Relaxed structures from a DFT study of an O vacancy near the interface of Al2O3 on 4H-SiC(0001)

They can include metastable forms and reference structures, such as a clean host or a free molecule. Learned potentials proposed many of the starting structures, and made any amorphous part.

A periodic cell (Al50C75H4O80Si75, charge +1, net moment 1 μB), relaxed in r2SCAN:
284
Lattice="11.0974 0 0 -0.4268 11.0892 0 0.2194 0.2714 24.2736" pbc="T T T"
C 8.182 0.784 0.106
C 10.322 3.07 0.2
C 7.309 3.733 0.206
C 4.281 4.436 0.169
C 6.5 6.649 0.183
C 0.443 8.193 0.236
C 8.688 8.896 0.221
C 5.6 9.625 0.171
C 0.048 0.074 0.298
C 5.176 1.504 0.318
C 3.429 7.506 0.269
C 2.584 10.475 0.295
C 2.213 2.337 0.363
C 1.287 5.227 0.374
C 9.457 5.965 0.418
Si 4.747 6.184 0.738
Si 6.489 0.258 0.797
Si 8.602 2.506 0.777
Si 5.601 3.259 0.833
Si 6.897 8.387 0.771
Si 8.994 10.666 0.847
Si 0.456 1.83 0.862
Si 7.726 5.437 0.886
Si 1.709 7.001 0.877
Si 3.931 9.2 0.888
Si 0.871 9.889 0.895
Si 3.491 1.069 0.979
Si 2.638 4.048 0.994
Si 10.7 4.726 1.04
Si 9.908 7.682 0.986
C 6.46 0.279 2.723
C 8.589 2.501 2.715
C 5.591 3.252 2.744
C 4.73 6.214 2.691
C 6.897 8.42 2.703
C 9.004 10.64 2.75
C 3.461 1.045 2.824
C 0.479 1.782 2.763
C 2.608 4.011 2.841
C 7.72 5.454 2.778
C 1.743 6.952 2.78
C 9.867 7.688 2.839
C 3.883 9.191 2.769
C 0.903 9.909 2.783
C 10.706 4.722 2.873
Si 1.745 0.542 3.412
Si 9.856 1.278 3.379
Si 6.879 2.008 3.357
Si 3.9 2.772 3.426
Si 0.898 3.49 3.445
Si 8.982 4.214 3.417
Si 6.004 4.98 3.374
Si 3.04 5.743 3.406
Si 8.145 7.185 3.399
Si 5.177 7.931 3.351
Si 2.18 8.676 3.409
Si 10.285 9.422 3.414
Si 7.301 10.141 3.375
Si 4.333 10.895 3.409
Si 0.049 6.459 3.452
C 1.742 0.533 5.304
C 9.853 1.272 5.288
C 6.862 2.002 5.272
C 3.881 2.751 5.31
C 0.894 3.483 5.324
C 8.986 4.219 5.308
C 5.996 4.974 5.278
C 3.029 5.72 5.303
C 0.041 6.45 5.332
C 8.138 7.188 5.297
C 5.163 7.928 5.274
C 2.177 8.668 5.309
C 10.283 9.416 5.305
C 7.293 10.136 5.284
C 4.31 10.882 5.306
Si 6.442 0.276 5.919
Si 3.45 1.023 5.925
Si 0.461 1.757 5.927
Si 8.561 2.491 5.912
Si 5.588 3.243 5.904
Si 2.603 3.986 5.924
Si 10.702 4.714 5.923
Si 7.702 5.46 5.906
Si 4.73 6.209 5.921
Si 1.751 6.943 5.935
Si 9.846 7.688 5.917
Si 6.862 8.419 5.925
Si 3.886 9.155 5.933
Si 0.893 9.897 5.928
Si 8.995 10.636 5.92
C 6.426 0.264 7.819
C 3.439 1.016 7.815
C 0.459 1.749 7.819
C 8.551 2.483 7.806
C 5.578 3.237 7.79
C 2.596 3.978 7.813
C 10.698 4.707 7.807
C 7.7 5.455 7.788
C 4.719 6.204 7.821
C 1.743 6.93 7.826
C 9.843 7.682 7.798
C 6.856 8.414 7.831
C 3.875 9.149 7.848
C 0.889 9.882 7.819
C 8.989 10.628 7.818
Si 8.122 0.755 8.446
Si 5.151 1.511 8.426
Si 2.168 2.255 8.442
Si 10.259 2.973 8.412
Si 7.274 3.734 8.419
Si 4.307 4.47 8.433
Si 1.315 5.202 8.431
Si 9.408 5.956 8.394
Si 6.429 6.684 8.449
Si 0.453 8.153 8.434
Si 10.702 11.106 8.44
Si 3.438 7.426 8.479
Si 8.566 8.901 8.46
Si 5.581 9.631 8.501
Si 2.587 10.385 8.465
C 5.139 1.512 10.299
C 10.239 2.96 10.308
C 7.263 3.732 10.317
C 4.299 4.462 10.328
C 1.303 5.184 10.339
C 9.408 5.95 10.257
C 6.427 6.669 10.337
C 0.451 8.134 10.329
C 10.701 11.093 10.335
C 8.102 0.741 10.358
C 2.164 2.267 10.361
C 3.413 7.416 10.422
C 8.577 8.893 10.371
C 5.575 9.609 10.448
C 2.573 10.389 10.381
Si 10.663 4.699 10.824
Si 0.446 1.741 10.9
Si 8.512 2.477 10.862
Si 5.566 3.226 10.946
Si 7.719 5.455 10.933
Si 9.849 7.638 10.932
Si 6.379 0.279 11
Si 3.447 1.042 10.951
Si 2.606 3.991 10.953
Si 4.733 6.177 10.963
Si 1.69 6.896 10.964
Si 3.843 9.149 11.022
Si 0.865 9.849 10.965
Si 8.985 10.624 10.955
Si 6.889 8.35 11.059
H 0.43 1.734 12.382
O 8.408 2.495 12.535
O 10.558 4.749 12.454
H 4.696 6.143 12.464
O 6.166 0.416 12.638
O 3.552 1.14 12.622
O 5.53 3.156 12.609
O 2.762 4.07 12.621
O 7.913 5.459 12.559
O 9.926 7.548 12.635
O 7.068 8.108 12.633
O 0.799 9.623 12.62
O 9.089 10.716 12.598
O 1.55 6.816 12.683
O 3.676 9.278 12.684
Al 9.044 4.15 13.484
Al 4.214 10.938 13.53
Al 10.986 6.105 13.601
Al 6.795 2.307 13.711
Al 3.761 2.836 13.665
Al 8.208 7.197 13.671
Al 9.593 1.135 13.76
Al 2.02 8.639 13.758
Al 10.24 9.493 13.767
Al 2.685 5.51 13.988
O 10.23 2.802 14.153
O 10.578 11.225 14.375
O 9.465 5.7 14.47
O 7.967 1.031 14.567
O 5.015 1.852 14.625
O 2.048 2.139 14.649
O 7.62 3.759 14.584
O 1.056 4.989 14.566
O 8.816 8.772 14.608
O 2.62 10.36 14.588
O 2.881 7.214 14.731
O 3.89 4.373 14.78
O 0.42 8.516 14.791
Al 1.589 0.404 14.894
Al 0.646 3.265 14.937
O 5.16 10.436 15.092
O 7.391 6.851 15.284
Al 7.765 5.156 15.707
Al 6.684 11.173 15.737
Al 3.81 9.705 16.07
Al 8.132 8.382 16.22
Al 4.803 1.468 16.324
Al 4.535 4.485 16.458
O 0.094 2.87 16.621
Al 2.941 7.196 16.565
Al 0.413 8.471 16.636
O 0.693 11.148 16.576
O 2.234 9.008 16.74
O 6.362 4.398 16.784
O 6.488 1.419 16.857
O 4.52 8.234 16.874
O 7.385 10.016 16.853
O 3.518 11.204 17.007
O 9.036 5.168 17.075
O 1.115 6.857 17.059
O 4.183 2.857 17.208
O 3.706 5.773 17.179
O 9.73 8.523 17.18
Al 0.41 1.381 17.646
Al 6.905 2.949 17.75
Al 10.07 3.781 17.719
O 7.297 7.46 17.726
Al 1.93 10.618 17.797
O 8.626 2.789 18.12
Al 5.602 7.787 18.206
Al 8.643 6.446 18.267
O 10.214 0.312 18.422
O 1.999 1.275 18.446
Al 0.594 6.163 18.558
O 0.579 9.21 18.577
Al 7.126 10.317 18.649
Al 3.454 2.246 18.722
Al 9.949 9.609 18.817
O 5.593 9.488 18.961
O 10.851 2.65 19.078
O 10.126 6.713 19.229
O 2.692 10.126 19.303
O 7.536 0.826 19.434
Al 9.219 1.547 19.359
O 6.175 3.474 19.382
O 4.737 1.173 19.525
O 8.298 9.301 19.475
O 2.736 3.495 19.638
O 5.352 6.541 19.565
O 8.085 5.517 19.659
Al 4.327 10.444 19.741
O 1.626 6.764 19.848
Al 6.423 5.161 19.932
Al 1.797 8.632 19.883
Al 1.186 2.943 20.113
Al 5.889 2.126 20.544
O 3.448 8.345 20.611
O 10.207 9.886 20.804
Al 9.452 6.191 20.888
O 1.511 1.422 21.107
O 0.629 4.289 21.134
Al 4.399 7.015 21.078
O 9.67 1.314 21.16
Al 8.593 9.206 21.31
Al 11.184 0.364 21.489
Al 1.512 5.889 21.462
O 8.292 7.403 21.519
O 4.543 10.431 21.516
O 3.408 5.598 21.645
O 1.352 9.178 21.577
O 4.486 2.6 21.686
O 7.227 2.342 21.789
O 6.468 5.174 21.767
O 10.957 6.883 21.769
O 5.75 7.946 21.875
O 7.346 10.385 21.897
O 9.231 4.681 21.989
Al 3.011 1.515 22.12
Al 3.032 9.425 22.111
Al 8.323 0.972 22.349
Al 7.641 3.968 22.518
Al 6.929 6.829 22.507
Al 5.821 9.659 22.477
Al 3.925 4.14 22.598
Al 0.029 8.505 22.599
Al 10.845 4.212 22.709
O 3.489 8.059 23.118
O 9.377 9.062 23.059
O 2.713 11.032 23.054
O 2.586 2.882 23.163
O 1.213 5.283 23.218
O -0.179 11.337 23.153
H 5.365 1.769 23.499
H 9.732 6.293 23.603

A periodic cell (Al50C75H4O80Si75), relaxed in r2SCAN:
284
Lattice="11.0974 0 0 -0.4268 11.0892 0 0.2194 0.2714 24.2736" pbc="T T T"
C 8.189 0.774 0.112
C 10.327 3.065 0.196
C 7.317 3.726 0.202
C 4.291 4.427 0.159
C 6.504 6.642 0.185
C 0.442 8.191 0.219
C 8.683 8.888 0.231
C 5.601 9.615 0.173
C 0.054 0.06 0.296
C 5.184 1.496 0.318
C 2.227 2.328 0.347
C 3.431 7.5 0.275
C 2.592 10.466 0.292
C 1.294 5.223 0.369
C 9.462 5.958 0.416
Si 4.75 6.174 0.733
Si 6.495 0.248 0.794
Si 0.466 1.822 0.84
Si 8.609 2.5 0.772
Si 5.609 3.253 0.825
Si 6.898 8.38 0.775
Si 7.732 5.43 0.881
Si 1.707 6.999 0.867
Si 3.933 9.193 0.89
Si 0.878 9.878 0.889
Si 9 10.657 0.85
Si 3.498 1.06 0.974
Si 2.646 4.042 0.978
Si 10.707 4.72 1.035
Si 9.914 7.677 0.977
C 6.466 0.272 2.724
C 8.596 2.495 2.714
C 5.598 3.246 2.741
C 4.734 6.207 2.69
C 6.9 8.413 2.707
C 3.469 1.037 2.822
C 0.487 1.774 2.751
C 2.614 4.003 2.831
C 7.726 5.448 2.776
C 1.747 6.946 2.776
C 9.874 7.682 2.837
C 3.889 9.183 2.772
C 0.91 9.9 2.781
C 9.01 10.633 2.753
C 10.712 4.715 2.87
Si 1.751 0.535 3.405
Si 9.864 1.272 3.374
Si 6.886 2.002 3.353
Si 3.906 2.766 3.42
Si 0.906 3.482 3.436
Si 8.989 4.208 3.413
Si 6.009 4.973 3.37
Si 3.044 5.736 3.398
Si 0.055 6.453 3.448
Si 8.151 7.179 3.395
Si 5.181 7.924 3.35
Si 2.186 8.669 3.407
Si 10.292 9.415 3.411
Si 7.307 10.134 3.374
Si 4.339 10.888 3.408
C 1.749 0.528 5.3
C 9.861 1.268 5.284
C 6.869 1.997 5.27
C 3.887 2.747 5.306
C 0.901 3.477 5.317
C 8.993 4.214 5.304
C 6.002 4.968 5.276
C 3.034 5.714 5.298
C 0.048 6.444 5.329
C 8.144 7.183 5.294
C 5.168 7.922 5.274
C 2.183 8.662 5.308
C 10.289 9.411 5.303
C 7.299 10.132 5.284
C 4.316 10.877 5.306
Si 6.448 0.272 5.919
Si 3.456 1.019 5.922
Si 0.469 1.753 5.924
Si 8.569 2.487 5.909
Si 5.595 3.238 5.902
Si 2.61 3.981 5.92
Si 10.709 4.709 5.918
Si 7.709 5.455 5.902
Si 4.735 6.203 5.918
Si 1.758 6.938 5.932
Si 9.853 7.683 5.914
Si 6.869 8.414 5.923
Si 3.892 9.15 5.932
Si 0.9 9.893 5.925
Si 9.002 10.633 5.917
C 6.433 0.26 7.818
C 3.446 1.013 7.813
C 0.466 1.747 7.816
C 8.558 2.48 7.802
C 5.585 3.233 7.787
C 2.603 3.974 7.81
C 10.706 4.704 7.803
C 7.708 5.452 7.784
C 4.725 6.2 7.818
C 1.75 6.926 7.822
C 9.85 7.68 7.794
C 6.863 8.41 7.826
C 3.881 9.145 7.846
C 0.896 9.88 7.816
C 8.995 10.627 7.815
Si 8.128 0.753 8.447
Si 5.158 1.508 8.426
Si 2.175 2.253 8.443
Si 10.266 2.971 8.412
Si 7.281 3.73 8.417
Si 4.314 4.466 8.434
Si 1.322 5.199 8.43
Si 9.415 5.953 8.391
Si 6.436 6.681 8.445
Si 0.461 8.151 8.431
Si 10.709 11.105 8.44
Si 3.445 7.422 8.479
Si 8.573 8.9 8.457
Si 5.587 9.627 8.499
Si 2.595 10.382 8.464
C 5.146 1.511 10.297
C 10.245 2.961 10.306
C 7.271 3.729 10.311
C 4.307 4.459 10.328
C 1.312 5.183 10.336
C 9.416 5.951 10.251
C 6.435 6.666 10.329
C 0.46 8.135 10.322
C 10.708 11.094 10.333
C 8.107 0.742 10.357
C 2.171 2.266 10.36
C 3.42 7.413 10.42
C 8.584 8.896 10.363
C 5.582 9.604 10.441
C 2.581 10.388 10.379
Si 10.671 4.7 10.826
Si 0.452 1.742 10.901
Si 8.518 2.478 10.868
Si 7.728 5.453 10.928
Si 9.856 7.642 10.927
Si 6.382 0.272 11.001
Si 3.454 1.042 10.954
Si 5.576 3.224 10.95
Si 2.614 3.99 10.959
Si 4.743 6.175 10.961
Si 1.696 6.895 10.965
Si 3.85 9.146 11.024
Si 0.872 9.849 10.965
Si 8.99 10.626 10.956
Si 6.899 8.347 11.054
H 0.434 1.74 12.382
O 8.419 2.504 12.538
O 10.57 4.757 12.452
O 7.918 5.454 12.548
H 4.715 6.145 12.46
O 6.159 0.39 12.63
O 3.556 1.142 12.622
O 5.547 3.155 12.607
O 2.769 4.07 12.623
O 9.937 7.568 12.619
O 7.081 8.099 12.623
O 0.807 9.627 12.615
O 9.091 10.728 12.595
O 1.551 6.816 12.678
O 3.682 9.274 12.682
Al 9.055 4.178 13.501
Al 4.216 10.934 13.537
Al -0.092 6.118 13.599
Al 6.8 2.342 13.732
Al 3.729 2.822 13.694
Al 8.225 7.195 13.677
Al 9.597 1.155 13.764
Al 2.021 8.647 13.774
Al 10.243 9.5 13.771
Al 2.685 5.505 14.016
O 10.232 2.821 14.164
O 9.475 5.754 14.44
O 10.583 11.237 14.366
O 7.963 1.049 14.56
O 5.019 1.857 14.634
O 2.05 2.147 14.645
O 7.618 3.788 14.584
O 1.054 4.987 14.575
O 8.811 8.78 14.596
O 2.624 10.37 14.579
O 2.876 7.211 14.737
O 3.883 4.362 14.792
O 0.42 8.52 14.783
Al 1.59 0.411 14.909
Al 0.638 3.266 14.99
O 5.169 10.434 15.09
O 7.367 6.864 15.266
Al 7.708 5.173 15.735
Al 6.688 11.185 15.734
Al 3.823 9.701 16.08
Al 8.128 8.391 16.213
Al 4.819 1.476 16.343
Al 4.512 4.469 16.481
Al 2.91 7.193 16.589
Al 0.414 8.474 16.644
O 0.694 11.143 16.576
O 0.106 2.838 16.653
O 2.239 9.018 16.715
O 6.333 4.383 16.784
O 6.514 1.441 16.859
O 4.516 8.229 16.887
O 7.383 10.032 16.851
O 8.955 5.192 17.049
O 3.537 11.201 17.008
O 1.112 6.884 17.089
O 9.728 8.557 17.143
O 4.15 2.845 17.215
O 3.696 5.771 17.18
Al 0.398 1.356 17.68
O 7.303 7.48 17.717
Al 6.99 2.971 17.75
Al 10.207 3.9 17.824
Al 1.926 10.597 17.801
O 8.702 2.834 18.163
Al 5.616 7.795 18.204
Al 8.65 6.456 18.259
O 10.178 0.252 18.42
O 2.016 1.23 18.456
Al 0.488 6.045 18.529
O 0.587 9.238 18.561
Al 7.139 10.35 18.648
Al 3.461 2.206 18.735
Al 9.937 9.533 18.806
O 5.614 9.495 18.958
O 10.901 2.513 19.129
O 10.068 6.926 19.237
O 2.721 10.061 19.277
Al 9.262 1.549 19.363
O 6.213 3.464 19.372
O 7.52 0.869 19.455
O 4.759 1.146 19.517
O 8.281 9.327 19.494
O 5.378 6.525 19.551
O 2.783 3.424 19.715
O 8.11 5.521 19.66
Al 4.334 10.431 19.723
O 1.571 6.724 19.821
Al 6.453 5.148 19.923
Al 1.788 8.573 19.853
Al 1.205 2.908 20.137
Al 5.972 2.075 20.497
O 3.432 8.281 20.61
Al 9.457 6.228 20.856
O 10.213 9.815 20.858
O 1.539 1.371 21.13
Al 4.411 6.973 21.053
O 9.683 1.259 21.175
O 0.652 4.242 21.166
Al 8.57 9.196 21.313
Al 1.51 5.865 21.43
Al 11.204 0.322 21.487
O 8.277 7.401 21.527
O 4.531 10.393 21.5
O 3.422 5.568 21.633
O 1.361 9.166 21.551
O 4.551 2.558 21.686
O 7.266 2.334 21.793
O 6.473 5.16 21.763
O 10.953 6.868 21.779
O 5.738 7.921 21.878
O 7.326 10.376 21.907
O 9.236 4.694 21.986
Al 3.061 1.487 22.099
Al 3.03 9.389 22.087
Al 8.336 0.953 22.354
Al 7.66 3.962 22.507
Al 6.927 6.814 22.506
Al 5.806 9.636 22.476
Al 3.958 4.107 22.568
Al 0.006 8.528 22.554
Al 10.842 4.223 22.705
O 3.493 8.056 23.13
O 9.345 9.041 23.076
O 2.733 11.005 23.057
O 2.629 2.854 23.151
O 1.222 5.278 23.218
O -0.184 11.262 23.157
H 5.375 1.765 23.498
H 9.742 6.291 23.602

A periodic cell (Al50C75H4O80Si75, charge +1, net moment 1 μB), relaxed in r2SCAN:
284
Lattice="11.0974 0 0 -0.4268 11.0892 0 0.2194 0.2714 24.2736" pbc="T T T"
C 8.167 0.787 0.119
C 10.314 3.068 0.217
C 7.301 3.735 0.209
C 4.268 4.428 0.173
C 6.474 6.643 0.219
C 0.434 8.193 0.225
C 8.676 8.902 0.247
C 5.575 9.618 0.173
C 0.047 0.081 0.297
C 5.16 1.502 0.313
C 3.416 7.499 0.277
C 2.575 10.464 0.291
C 2.202 2.324 0.387
C 1.282 5.221 0.38
C 9.448 5.965 0.428
Si 6.473 0.252 0.803
Si 8.594 2.509 0.79
Si 5.595 3.256 0.837
Si 4.729 6.176 0.763
Si 6.882 8.387 0.782
Si 0.446 1.829 0.888
Si 7.718 5.435 0.902
Si 1.697 6.996 0.878
Si 3.913 9.192 0.9
Si 0.862 9.886 0.894
Si 8.989 10.67 0.853
Si 3.48 1.058 0.989
Si 2.627 4.041 1.01
Si 9.902 7.683 0.992
Si 10.694 4.724 1.054
C 6.457 0.275 2.726
C 8.587 2.501 2.726
C 5.589 3.247 2.749
C 4.723 6.205 2.707
C 6.896 8.418 2.71
C 3.461 1.036 2.833
C 0.479 1.783 2.784
C 7.719 5.45 2.79
C 1.739 6.945 2.784
C 9.868 7.685 2.846
C 3.879 9.183 2.777
C 0.901 9.905 2.784
C 9.01 10.646 2.756
C 2.607 4.003 2.856
C 10.706 4.719 2.886
Si 1.744 0.536 3.425
Si 9.856 1.28 3.397
Si 6.879 2.006 3.365
Si 3.901 2.765 3.44
Si 8.983 4.212 3.434
Si 6.005 4.973 3.388
Si 3.036 5.737 3.421
Si 8.146 7.181 3.409
Si 5.174 7.925 3.358
Si 2.175 8.669 3.416
Si 10.286 9.419 3.423
Si 7.304 10.14 3.379
Si 4.333 10.887 3.417
Si 0.898 3.488 3.466
Si 0.047 6.455 3.465
C 1.748 0.525 5.317
C 9.858 1.271 5.302
C 6.87 2 5.279
C 3.889 2.745 5.325
C 0.9 3.478 5.344
C 8.994 4.215 5.322
C 6.007 4.966 5.29
C 3.033 5.712 5.317
C 0.045 6.443 5.343
C 8.145 7.181 5.305
C 5.165 7.92 5.276
C 2.177 8.659 5.313
C 10.286 9.41 5.315
C 7.299 10.133 5.286
C 4.316 10.877 5.308
Si 6.449 0.275 5.922
Si 3.458 1.015 5.937
Si 0.468 1.75 5.946
Si 8.567 2.491 5.93
Si 5.6 3.238 5.923
Si 2.61 3.979 5.944
Si 10.707 4.711 5.948
Si 7.715 5.455 5.926
Si 4.74 6.199 5.927
Si 1.753 6.934 5.95
Si 9.853 7.68 5.934
Si 6.866 8.412 5.924
Si 3.887 9.15 5.929
Si 0.897 9.887 5.941
Si 9.001 10.635 5.929
C 6.438 0.264 7.816
C 3.453 1.005 7.829
C 0.471 1.737 7.836
C 8.562 2.485 7.823
C 5.6 3.233 7.813
C 2.609 3.966 7.833
C 10.709 4.701 7.832
C 7.723 5.452 7.812
C 4.74 6.191 7.821
C 1.752 6.917 7.838
C 9.852 7.674 7.817
C 6.86 8.405 7.819
C 3.879 9.144 7.832
C 0.898 9.868 7.834
C 8.999 10.628 7.822
Si 5.166 1.505 8.439
Si 10.274 2.966 8.44
Si 4.322 4.46 8.446
Si 9.428 5.949 8.444
Si 8.133 0.758 8.453
Si 2.182 2.239 8.46
Si 7.298 3.74 8.458
Si 1.324 5.188 8.461
Si 6.449 6.675 8.46
Si 3.459 7.416 8.458
Si 0.463 8.139 8.46
Si 8.566 8.9 8.451
Si 5.585 9.629 8.471
Si 2.594 10.373 8.473
Si 10.716 11.093 8.459
C 5.16 1.509 10.317
C 10.261 2.946 10.321
C 4.322 4.447 10.344
C 9.441 5.952 10.317
C 8.559 8.901 10.336
C 8.111 0.749 10.361
C 2.186 2.237 10.381
C 7.301 3.752 10.376
C 1.326 5.162 10.37
C 6.454 6.663 10.355
C 3.451 7.405 10.362
C 0.468 8.108 10.364
C 5.571 9.615 10.388
C 2.584 10.37 10.402
C 10.72 11.067 10.361
Si 0.459 1.725 10.92
Si 8.545 2.476 10.906
Si 10.687 4.684 10.934
Si 4.753 6.174 10.95
Si 8.983 10.619 10.936
Si 6.396 0.258 10.989
Si 3.473 1.019 10.975
Si 5.605 3.222 10.954
Si 2.624 3.961 10.954
Si 7.768 5.487 11.024
Si 1.752 6.87 10.961
Si 9.834 7.667 10.957
Si 6.861 8.38 11.013
Si 3.866 9.121 10.976
Si 0.88 9.81 11.002
H 0.462 1.698 12.401
O 10.591 4.615 12.521
H 4.696 6.146 12.452
O 6.182 0.299 12.622
O 8.442 2.474 12.579
O 5.585 3.142 12.629
O 2.801 3.99 12.634
O 1.9 6.827 12.636
O 9.713 7.824 12.618
O 6.894 8.232 12.614
O 9.074 10.701 12.579
O 3.611 1.087 12.662
O 7.988 5.614 12.664
O 3.716 9.209 12.654
O 0.828 9.505 12.674
Al 4.264 10.816 13.477
Al 3.93 2.829 13.626
Al 9.273 4.126 13.594
Al 8.089 7.364 13.568
Al 2.109 8.455 13.635
Al 10.148 9.361 13.661
Al 9.619 1.03 13.784
Al 6.907 2.369 13.772
Al 2.701 5.456 13.857
O 10.311 2.643 14.21
O 10.587 11.04 14.372
O 7.98 1.009 14.596
O 7.746 3.767 14.636
O 8.706 8.874 14.627
O 2.588 10.139 14.615
O 5.12 1.898 14.664
O 2.933 7.113 14.746
O 2.075 1.956 14.76
O 3.958 4.392 14.752
O 1.237 4.831 14.775
O 9.69 5.434 14.849
Al 1.581 0.235 14.906
O 0.318 8.055 14.891
Al 0.714 3.093 15.003
O 5.123 10.408 15.117
Al 0.137 6.193 15.175
O 7.512 6.829 15.238
Al 7.951 5.175 15.733
Al 6.676 11.15 15.744
Al 3.766 9.614 16.056
Al 8.093 8.363 16.212
Al 4.772 1.389 16.302
Al 4.507 4.422 16.433
Al 2.933 7.143 16.507
O 0.636 10.962 16.597
O 0.069 2.747 16.683
O 6.306 4.407 16.775
Al 0.374 8.362 16.795
O 2.211 8.831 16.801
O 6.441 1.366 16.894
O 1.006 6.582 16.872
O 4.506 8.063 16.866
O 7.377 10.01 16.877
O 3.447 11.121 16.985
O 4.123 2.807 17.161
O 9.664 8.254 17.175
O 9.075 5.198 17.253
O 3.334 5.551 17.276
Al 0.296 1.203 17.643
Al 6.88 2.946 17.709
O 7.279 7.466 17.712
Al 10.052 3.733 17.765
Al 1.879 10.532 17.829
O 8.586 2.72 18.066
Al 5.637 7.819 18.235
Al 1.776 5.348 18.302
Al 8.786 6.657 18.299
O 1.917 1.202 18.44
O 9.707 11.285 18.495
Al 3.325 2.241 18.629
O 0.551 9.111 18.557
Al 7.103 10.362 18.659
O 5.534 9.535 18.884
O 10.721 2.595 19.138
Al 9.902 9.226 19.063
O 2.38 3.684 19.157
O 2.673 10.017 19.296
Al 9.165 1.497 19.373
O 6.199 3.503 19.358
O 7.408 0.875 19.494
O 4.628 1.222 19.465
O 5.378 6.504 19.521
O 9.87 7.374 19.5
O 8.169 9.362 19.596
O 8.209 5.59 19.674
O 1.676 6.534 19.672
Al 4.28 10.494 19.678
Al 1.781 8.459 19.83
Al 6.549 5.185 19.902
Al 1.056 2.917 20.087
Al 5.906 2.111 20.471
O 3.392 8.184 20.598
Al 9.439 6.33 20.919
O 10.189 9.818 20.893
O 1.515 1.434 21.048
Al 4.423 6.924 21.059
O 9.616 1.254 21.184
O 0.662 4.221 21.174
Al 1.504 5.844 21.422
Al 8.524 9.222 21.406
O 4.497 10.365 21.44
Al 11.15 0.348 21.494
O 1.347 9.112 21.51
O 4.398 2.596 21.585
O 3.41 5.505 21.591
O 6.489 5.187 21.742
O 8.274 7.435 21.701
O 7.189 2.363 21.793
O 11.029 6.858 21.767
O 5.721 7.913 21.861
O 9.246 4.716 22.003
O 7.274 10.4 21.953
Al 2.975 1.461 22.137
Al 3.013 9.349 22.057
Al 8.262 0.981 22.377
Al 7.657 3.986 22.516
Al 5.756 9.634 22.479
Al 3.909 4.095 22.618
Al 6.884 6.814 22.563
Al 0.023 8.512 22.575
Al 10.839 4.221 22.732
O 2.736 10.971 23.038
O 0.378 0.366 23.145
O 3.488 8.035 23.121
O 9.394 9.162 23.097
O 2.6 2.829 23.188
O 1.239 5.251 23.22
H 5.352 1.763 23.492
H 9.717 6.283 23.614
